Relaxed structures from a DFT study of an adlayer of OH on Al/Ir-terminated IrAl(110)

They can include metastable forms and reference structures, such as a clean host or a free molecule. Learned potentials proposed many of the starting structures, and made any amorphous part.

A slab (Al32H14Ir32O14), relaxed in rev-vdW-DF2 with the first 32 atoms held:
92
Lattice="10.4141 0 0 -3.4714 9.8185 0 0 0 22.5" pbc="T T F"
Ir 0.868 1.227 6
Al 3.471 1.227 6
Ir 6.075 1.227 6
Al 8.678 1.227 6
Al 0 3.682 6
Ir 2.603 3.682 6
Al 5.207 3.682 6
Ir 7.81 3.682 6
Ir -0.868 6.136 6
Al 1.736 6.136 6
Ir 4.339 6.136 6
Al 6.943 6.136 6
Al -1.736 8.591 6
Ir 0.868 8.591 6
Al 3.471 8.591 6
Ir 6.075 8.591 6
Al 0 0 8.126
Ir 2.603 0 8.126
Al 5.207 0 8.126
Ir 7.81 0 8.126
Ir -0.868 2.455 8.126
Al 1.736 2.455 8.126
Ir 4.339 2.455 8.126
Al 6.943 2.455 8.126
Al -1.736 4.909 8.126
Ir 0.868 4.909 8.126
Al 3.471 4.909 8.126
Ir 6.075 4.909 8.126
Ir -2.603 7.364 8.126
Al 0 7.364 8.126
Ir 2.603 7.364 8.126
Al 5.207 7.364 8.126
Ir 0.794 1.237 10.226
Ir 6.001 1.237 10.226
Al 0.042 3.667 10.239
Ir 2.648 3.683 10.201
Al 5.249 3.667 10.239
Ir 7.855 3.683 10.201
Ir -0.832 6.115 10.213
Ir 4.375 6.115 10.213
Al -1.726 8.578 10.159
Ir 0.859 8.598 10.204
Al 3.481 8.577 10.159
Ir 6.066 8.598 10.204
Al 3.401 1.234 10.274
Al 8.608 1.234 10.274
Al 1.739 6.153 10.27
Al 6.946 6.153 10.27
Ir 2.365 0.022 12.168
Ir 7.572 0.023 12.168
Ir 4.239 2.531 12.208
Ir 9.446 2.53 12.208
Ir 0.894 4.887 12.21
Ir 6.101 4.888 12.21
Ir -2.649 7.519 12.158
Ir 2.558 7.518 12.158
Al -1.637 5.155 12.584
Al 3.571 5.155 12.585
Al 1.498 9.795 12.575
Al 6.705 9.794 12.575
Al 1.79 1.89 13.682
Al 6.996 1.891 13.682
Al 0.505 7.047 13.653
Al 5.712 7.047 13.654
O -1.357 6.664 13.835
O 3.851 6.664 13.835
O 0.202 8.908 13.791
O 5.409 8.909 13.79
O 0.027 1.285 13.962
O 5.234 1.285 13.962
O 3.809 3.922 13.953
O 9.017 3.923 13.951
O 1.306 3.636 14.095
O 6.514 3.636 14.095
H 0.362 3.689 14.388
H 5.57 3.689 14.389
H 2.976 3.832 14.475
H 8.185 3.833 14.474
H 4.494 1.433 14.626
H 9.701 1.433 14.625
H -1.996 6.754 14.596
H 3.212 6.756 14.596
H -0.112 9.394 14.596
H 5.096 9.393 14.596
O 2.788 1.358 15.119
O 7.996 1.359 15.119
O 1.344 6.761 15.205
O 6.552 6.763 15.206
H 1.256 5.869 15.575
H 6.46 5.873 15.583
H 2.5 1.546 16.026
H 7.708 1.547 16.026

A slab (Al32H14Ir32O14), relaxed in rev-vdW-DF2 with the first 32 atoms held:
92
Lattice="10.4141 0 0 -3.4714 9.8185 0 0 0 22.5" pbc="T T F"
Ir 0.868 1.227 6
Al 3.471 1.227 6
Ir 6.075 1.227 6
Al 8.678 1.227 6
Al 0 3.682 6
Ir 2.603 3.682 6
Al 5.207 3.682 6
Ir 7.81 3.682 6
Ir -0.868 6.136 6
Al 1.736 6.136 6
Ir 4.339 6.136 6
Al 6.943 6.136 6
Al -1.736 8.591 6
Ir 0.868 8.591 6
Al 3.471 8.591 6
Ir 6.075 8.591 6
Al 0 0 8.126
Ir 2.603 0 8.126
Al 5.207 0 8.126
Ir 7.81 0 8.126
Ir -0.868 2.455 8.126
Al 1.736 2.455 8.126
Ir 4.339 2.455 8.126
Al 6.943 2.455 8.126
Al -1.736 4.909 8.126
Ir 0.868 4.909 8.126
Al 3.471 4.909 8.126
Ir 6.075 4.909 8.126
Ir -2.603 7.364 8.126
Al 0 7.364 8.126
Ir 2.603 7.364 8.126
Al 5.207 7.364 8.126
Ir 0.878 1.224 10.201
Al 3.51 1.21 10.232
Ir 6.096 1.214 10.204
Al 8.688 1.205 10.212
Ir 2.619 3.674 10.197
Ir 7.823 3.659 10.198
Ir -0.847 6.124 10.204
Al 1.745 6.114 10.212
Ir 4.349 6.134 10.201
Al 6.982 6.119 10.232
Ir 0.88 8.568 10.198
Ir 6.09 8.584 10.196
Al 0.002 3.712 10.252
Al 5.217 3.671 10.274
Al -1.726 8.58 10.274
Al 3.474 8.621 10.253
Ir 2.51 0.085 12.18
Ir 7.789 0.113 12.218
Ir 9.391 2.528 12.154
Ir 4.171 2.563 12.208
Ir 0.846 5.022 12.218
Ir 5.981 4.994 12.18
Ir 2.449 7.437 12.154
Ir 7.642 7.473 12.208
Al 1.643 2.496 12.443
Al 5.114 7.405 12.442
Al 7.255 2.211 13.589
Al -1.385 4.621 13.561
Al 0.312 7.12 13.589
Al 2.087 9.53 13.56
Al 3.908 4.804 13.675
Al -3.036 9.712 13.675
O 0.474 1.842 13.843
O 3.944 6.752 13.843
O 5.413 1.647 13.876
O 7.146 4.108 13.875
O -1.53 6.557 13.876
O 0.204 9.017 13.875
O 2.136 4.566 14.015
O 5.607 9.477 14.016
H 0.15 2.485 14.544
H 3.62 7.395 14.544
H 6.508 4.319 14.63
H -0.431 9.229 14.631
H 8.68 0.331 14.654
H 5.041 2.059 14.692
H 1.736 5.237 14.653
H -1.901 6.973 14.691
O 4.819 4.234 15.139
O -2.126 9.14 15.139
O 7.8 1.692 15.229
O -0.799 3.997 15.154
O 0.857 6.6 15.228
O 2.673 8.905 15.154
H 8.391 2.35 15.647
H -0.23 4.614 15.65
H 1.448 7.258 15.647
H 3.243 9.521 15.65
H 4.535 4.483 16.033
H -2.414 9.386 16.033

A slab (Al32H16Ir32O16), relaxed in rev-vdW-DF2 with the first 32 atoms held:
96
Lattice="10.4141 0 0 -3.4714 9.8185 0 0 0 22.5" pbc="T T F"
Ir 0.868 1.227 6
Al 3.471 1.227 6
Ir 6.075 1.227 6
Al 8.678 1.227 6
Al 0 3.682 6
Ir 2.603 3.682 6
Al 5.207 3.682 6
Ir 7.81 3.682 6
Ir -0.868 6.136 6
Al 1.736 6.136 6
Ir 4.339 6.136 6
Al 6.943 6.136 6
Al -1.736 8.591 6
Ir 0.868 8.591 6
Al 3.471 8.591 6
Ir 6.075 8.591 6
Al 0 0 8.126
Ir 2.603 0 8.126
Al 5.207 0 8.126
Ir 7.81 0 8.126
Ir -0.868 2.455 8.126
Al 1.736 2.455 8.126
Ir 4.339 2.455 8.126
Al 6.943 2.455 8.126
Al -1.736 4.909 8.126
Ir 0.868 4.909 8.126
Al 3.471 4.909 8.126
Ir 6.075 4.909 8.126
Ir -2.603 7.364 8.126
Al 0 7.364 8.126
Ir 2.603 7.364 8.126
Al 5.207 7.364 8.126
Ir 0.897 1.198 10.213
Ir 6.105 1.197 10.213
Al 3.469 1.28 10.22
Al 8.675 1.279 10.219
Ir 2.589 3.708 10.206
Ir 7.796 3.708 10.206
Ir -0.838 6.106 10.213
Ir 4.368 6.107 10.213
Al 1.733 6.189 10.219
Al 6.94 6.19 10.22
Ir 0.853 8.617 10.206
Ir 6.061 8.617 10.207
Al -0.001 3.614 10.258
Al 5.206 3.614 10.258
Al -1.737 8.524 10.258
Al 3.47 8.524 10.258
Ir 0.917 4.891 12.123
Ir 6.124 4.892 12.122
Ir -0.819 9.801 12.122
Ir 4.388 9.8 12.123
Ir -0.786 2.334 12.245
Ir 4.424 2.334 12.246
Ir -2.519 7.243 12.246
Ir 2.684 7.243 12.245
Al -1.612 4.834 12.469
Al 3.596 4.833 12.465
Al -3.347 9.743 12.466
Al 1.859 9.744 12.469
O 2.27 4.359 13.764
O 7.473 4.354 13.762
O 0.531 9.263 13.762
O 5.742 9.268 13.765
O 1.236 0.635 13.894
O 6.443 0.627 13.899
Al 1.524 2.543 13.891
Al 6.726 2.536 13.892
O -0.501 5.536 13.899
O 4.706 5.546 13.893
Al -0.217 7.445 13.892
Al 4.995 7.453 13.891
H 3.776 0.243 14.319
H 8.984 0.254 14.316
O 3.297 2.069 14.291
O 8.502 2.066 14.29
H 2.041 5.162 14.316
H 7.246 5.152 14.319
O 1.559 6.975 14.29
O 6.768 6.978 14.291
H 1.534 0.006 14.603
H -0.199 4.904 14.604
H 5.005 4.917 14.603
H 3.273 9.813 14.604
H 3.929 2.601 14.833
H 9.132 2.599 14.834
H 2.188 7.508 14.833
H 7.4 7.509 14.834
O 0.47 3.097 15.271
O 5.677 3.094 15.274
O -1.266 8.003 15.274
O 3.941 8.007 15.271
H 5.962 2.935 16.187
H 0.762 2.953 16.184
H -0.982 7.841 16.187
H 4.231 7.86 16.184

A slab (Al32H16Ir32O16), relaxed in rev-vdW-DF2 with the first 32 atoms held:
96
Lattice="10.4141 0 0 -3.4714 9.8185 0 0 0 22.5" pbc="T T F"
Ir 0.868 1.227 6
Al 3.471 1.227 6
Ir 6.075 1.227 6
Al 8.678 1.227 6
Al 0 3.682 6
Ir 2.603 3.682 6
Al 5.207 3.682 6
Ir 7.81 3.682 6
Ir -0.868 6.136 6
Al 1.736 6.136 6
Ir 4.339 6.136 6
Al 6.943 6.136 6
Al -1.736 8.591 6
Ir 0.868 8.591 6
Al 3.471 8.591 6
Ir 6.075 8.591 6
Al 0 0 8.126
Ir 2.603 0 8.126
Al 5.207 0 8.126
Ir 7.81 0 8.126
Ir -0.868 2.455 8.126
Al 1.736 2.455 8.126
Ir 4.339 2.455 8.126
Al 6.943 2.455 8.126
Al -1.736 4.909 8.126
Ir 0.868 4.909 8.126
Al 3.471 4.909 8.126
Ir 6.075 4.909 8.126
Ir -2.603 7.364 8.126
Al 0 7.364 8.126
Ir 2.603 7.364 8.126
Al 5.207 7.364 8.126
Ir 6.048 1.238 10.203
Al 8.671 1.169 10.186
Al 0.008 3.683 10.224
Ir 2.648 3.681 10.243
Al 5.257 3.679 10.201
Ir 7.836 3.667 10.178
Ir -0.861 6.129 10.208
Al 1.704 6.128 10.247
Ir 4.346 6.133 10.197
Al 6.965 6.13 10.173
Ir 0.826 8.592 10.211
Al 3.462 8.6 10.191
Ir 6.085 8.574 10.225
Al 3.489 1.215 10.255
Ir 0.903 1.25 10.262
Al -1.733 8.597 10.315
Ir 4.382 2.535 12.126
Ir 9.273 2.491 12.115
Ir 6.059 5.041 12.112
Ir 2.493 7.495 12.136
Ir 7.617 0.071 12.152
Ir 0.746 4.895 12.224
Ir 7.607 7.376 12.202
Ir 2.621 0.068 12.251
Al 3.502 5.047 12.497
Al 1.285 2.249 12.906
Al 7.219 2.318 13.545
Al -1.453 4.73 13.54
Al 0.445 7.007 13.564
Al 7.003 9.294 13.584
Al 2.125 9.566 13.622
Al 5.443 6.917 13.708
O -0.223 1.295 13.797
O 3.816 3.78 13.821
O 3.626 6.495 13.824
O 5.462 1.66 13.901
O 7.146 4.218 13.883
O -1.426 6.638 13.902
O 0.347 8.905 13.909
O 1.333 3.717 14.005
O 2.373 1.27 14.052
O 5.259 8.738 14.069
H 2.92 3.602 14.229
H 9.465 1.515 14.491
H 2.907 6.5 14.539
H 4.882 2.102 14.567
H 0.534 3.836 14.64
H 6.707 4.793 14.619
H 1.852 0.745 14.713
H -1.851 7.09 14.676
H 4.487 8.986 14.684
H -0.187 9.16 14.698
O 8.022 1.891 15.133
O -2.437 9.002 15.116
O -0.832 4.29 15.192
O 6.114 6.168 15.213
O 1.294 6.703 15.151
O 2.907 9.255 15.232
H 7.585 1.165 15.619
H 9.098 3.547 15.606
H 0.972 5.925 15.639
H 2.533 8.478 15.691
H 5.539 6.033 15.983
H -2.925 8.935 15.952

A slab (Al32H16Ir32O16), relaxed in rev-vdW-DF2 with the first 32 atoms held:
96
Lattice="10.4141 0 0 -3.4714 9.8185 0 0 0 22.5" pbc="T T F"
Ir 0.868 1.227 6
Al 3.471 1.227 6
Ir 6.075 1.227 6
Al 8.678 1.227 6
Al 0 3.682 6
Ir 2.603 3.682 6
Al 5.207 3.682 6
Ir 7.81 3.682 6
Ir -0.868 6.136 6
Al 1.736 6.136 6
Ir 4.339 6.136 6
Al 6.943 6.136 6
Al -1.736 8.591 6
Ir 0.868 8.591 6
Al 3.471 8.591 6
Ir 6.075 8.591 6
Al 0 0 8.126
Ir 2.603 0 8.126
Al 5.207 0 8.126
Ir 7.81 0 8.126
Ir -0.868 2.455 8.126
Al 1.736 2.455 8.126
Ir 4.339 2.455 8.126
Al 6.943 2.455 8.126
Al -1.736 4.909 8.126
Ir 0.868 4.909 8.126
Al 3.471 4.909 8.126
Ir 6.075 4.909 8.126
Ir -2.603 7.364 8.126
Al 0 7.364 8.126
Ir 2.603 7.364 8.126
Al 5.207 7.364 8.126
Ir 0.88 1.21 10.227
Ir 6.046 1.24 10.216
Al 8.682 1.203 10.224
Al 0.03 3.659 10.231
Ir 2.65 3.675 10.221
Al 5.253 3.675 10.214
Ir 7.846 3.66 10.2
Ir -0.845 6.114 10.214
Ir 4.345 6.138 10.201
Al 6.969 6.122 10.177
Al -1.717 8.562 10.226
Ir 0.863 8.581 10.213
Al 3.497 8.615 10.19
Ir 6.085 8.572 10.214
Al 3.479 1.202 10.294
Al 1.705 6.098 10.264
Ir 6.064 5.048 12.113
Ir 2.458 7.537 12.115
Ir 2.364 0.063 12.206
Ir 7.643 0.1 12.158
Ir 4.334 2.544 12.156
Ir 9.351 2.541 12.168
Ir 0.734 4.848 12.245
Ir 7.626 7.437 12.155
Al 3.47 5.085 12.454
Al 7.267 2.377 13.549
Al 0.421 7.18 13.542
Al -1.436 4.853 13.604
Al 7.055 9.345 13.638
Al 2.092 9.625 13.578
Al 1.635 1.9 13.686
Al 5.43 6.961 13.654
O 3.837 3.878 13.807
O 3.612 6.56 13.758
O 5.495 1.723 13.885
O 7.179 4.292 13.895
O -1.4 6.753 13.887
O 5.247 8.805 13.942
O 0.286 9.138 13.903
O -0.138 1.329 14.013
O 1.355 3.659 14.042
H 2.957 3.788 14.27
H 2.936 6.559 14.509
H 9.491 1.567 14.647
H 4.95 2.09 14.621
H 6.713 4.891 14.614
H -1.847 7.362 14.591
H 4.515 9.03 14.618
H 0.568 3.855 14.671
H -0.143 9.639 14.66
O 1.284 6.807 15.098
O 2.541 1.331 15.164
O 8.034 1.951 15.152
O -0.791 4.391 15.235
O 6.025 6.213 15.176
O -2.666 8.639 15.179
O 2.929 9.313 15.163
H 7.59 1.212 15.615
H 0.897 6.089 15.631
H 2.559 8.55 15.648
H -1.296 3.676 15.67
H 6.601 6.786 15.716
H -2.115 9.266 15.681
H 2.472 1.805 16.008

A slab (Al32H16Ir32O16), relaxed in rev-vdW-DF2 with the first 32 atoms held:
96
Lattice="10.4141 0 0 -3.4714 9.8185 0 0 0 22.5" pbc="T T F"
Ir 0.868 1.227 6
Al 3.471 1.227 6
Ir 6.075 1.227 6
Al 8.678 1.227 6
Al 0 3.682 6
Ir 2.603 3.682 6
Al 5.207 3.682 6
Ir 7.81 3.682 6
Ir -0.868 6.136 6
Al 1.736 6.136 6
Ir 4.339 6.136 6
Al 6.943 6.136 6
Al -1.736 8.591 6
Ir 0.868 8.591 6
Al 3.471 8.591 6
Ir 6.075 8.591 6
Al 0 0 8.126
Ir 2.603 0 8.126
Al 5.207 0 8.126
Ir 7.81 0 8.126
Ir -0.868 2.455 8.126
Al 1.736 2.455 8.126
Ir 4.339 2.455 8.126
Al 6.943 2.455 8.126
Al -1.736 4.909 8.126
Ir 0.868 4.909 8.126
Al 3.471 4.909 8.126
Ir 6.075 4.909 8.126
Ir -2.603 7.364 8.126
Al 0 7.364 8.126
Ir 2.603 7.364 8.126
Al 5.207 7.364 8.126
Ir 0.883 1.222 10.221
Ir 6.044 1.237 10.22
Al 8.674 1.211 10.223
Al 0.027 3.659 10.209
Ir 2.66 3.667 10.208
Al 5.256 3.694 10.206
Ir 7.848 3.667 10.189
Ir -0.862 6.118 10.204
Al 1.716 6.097 10.25
Al 6.942 6.128 10.156
Ir 4.32 6.179 10.207
Ir 0.849 8.552 10.233
Ir 6.072 8.597 10.205
Al 3.477 1.202 10.297
Al -1.727 8.633 10.265
Al 3.466 8.621 10.276
Ir 4.366 2.561 12.146
Ir 6.098 5.033 12.109
Ir 7.591 7.428 12.121
Ir 7.678 0.158 12.211
Ir 9.371 2.558 12.171
Ir 0.752 4.78 12.206
Ir 2.485 7.403 12.19
Ir 2.518 0.106 12.291
Al 3.572 5.035 12.421
Al -0.187 7.234 12.452
Al 7.387 2.455 13.61
Al 5.558 7.048 13.629
Al -3.227 9.376 13.605
Al 5.699 0.112 13.656
Al 1.633 1.949 13.718
Al -1.387 4.794 13.658
O 3.767 6.572 13.742
O -1.529 6.638 13.767
O 1.064 7.314 13.824
O 5.624 2.007 13.945
O 3.841 3.892 13.86
O 7.223 4.337 13.924
O 5.335 8.877 13.95
O -0.106 1.353 13.983
O 1.37 3.723 14.02
O 0.461 9.71 14.03
H 2.923 3.839 14.257
H 0.807 8.171 14.272
H 5.052 2.579 14.521
H -1.777 7.287 14.516
H 6.765 4.969 14.624
H 3.268 6.567 14.585
H 3.513 0.519 14.707
H 9.54 1.575 14.653
H 0.599 3.937 14.69
H 4.674 9.102 14.675
O -2.542 8.653 15.139
O 8.163 2.005 15.208
O 6.091 6.283 15.171
O 3.061 9.455 15.209
O 2.429 1.5 15.296
O -0.714 4.392 15.274
H 7.692 1.265 15.644
H -1.973 9.269 15.637
H -1.185 3.652 15.708
H 6.709 6.84 15.682
H 2.592 9.018 15.937
H 2.522 2.132 16.024
